Relaxed crystal structures

BaSrZnWO6 (F-43m), relaxed in HSE06:
{"group": "F-43m", "cell": {"a": 8.038}, "sites": [["Ba", "4a", 0, 0, 0], ["Sr", "4b", 0.5, 0.5, 0.5], ["Zn", "4c", 0.25, 0.25, 0.25], ["W", "4d", 0.75, 0.75, 0.75], ["O", "24g", 0.5122, 0.25, 0.25]]}

Mg2CdO3 (Immm), relaxed in HSE06:
{"group": "Immm", "cell": {"a": 3.082, "b": 9.367, "c": 4.435}, "sites": [["Cd", "2a", 0, 0, 0], ["Mg", "4g", 0, 0.3311, 0], ["O", "2c", 0.5, 0.5, 0], ["O", "4h", 0, 0.3152, 0.5]]}

AgZn2InS4 (I-42m), relaxed in HSE06:
{"group": "I-42m", "cell": {"a": 5.623, "c": 11.239}, "sites": [["Ag", "2a", 0, 0, 0], ["Zn", "4d", 0, 0.5, 0.25], ["In", "2b", 0, 0, 0.5], ["S", "8i", 0.2441, 0.2441, 0.3645]]}

AgZn2InS4 (I-4), relaxed in HSE06:
{"group": "I-4", "cell": {"a": 5.626, "c": 11.201}, "sites": [["Ag", "2a", 0, 0, 0], ["Zn", "2b", 0, 0, 0.5], ["In", "2c", 0, 0.5, 0.25], ["Zn", "2d", 0, 0.5, 0.75], ["S", "8g", 0.2738, 0.2563, 0.1271]]}

CuZn2GaS4 (I-4), relaxed in HSE06:
{"group": "I-4", "cell": {"a": 5.372, "c": 10.78}, "sites": [["Cu", "2a", 0, 0, 0], ["Zn", "2b", 0, 0, 0.5], ["Ga", "2c", 0, 0.5, 0.25], ["Zn", "2d", 0, 0.5, 0.75], ["S", "8g", 0.2434, 0.2534, 0.1255]]}

GeSb4Se4 (P-3m1), relaxed in HSE06:
{"group": "P-3m1", "cell": {"a": 4.034, "c": 18.883}, "sites": [["Ge", "1a", 0, 0, 0], ["Sb", "2d", "1/3", "2/3", 0.185], ["Sb", "2d", "1/3", "2/3", 0.5431], ["Se", "2c", 0, 0, 0.2655], ["Se", "2d", "1/3", "2/3", 0.9157]]}

BiInTe (Pnma), relaxed in HSE06:
{"group": "Pnma", "cell": {"a": 17.254, "b": 4.396, "c": 5.699}, "sites": [["Bi", "4c", 0.0343, 0.25, 0.1527], ["In", "4c", 0.1709, 0.25, 0.8571], ["Te", "4c", 0.3262, 0.25, 0.0311]]}

BiInTe (P-3m1), relaxed in HSE06:
{"group": "P-3m1", "cell": {"a": 4.383, "c": 13.642}, "sites": [["In", "2c", 0, 0, 0.1025], ["Te", "2d", "1/3", "2/3", 0.2005], ["Bi", "2d", "1/3", "2/3", 0.5606]]}
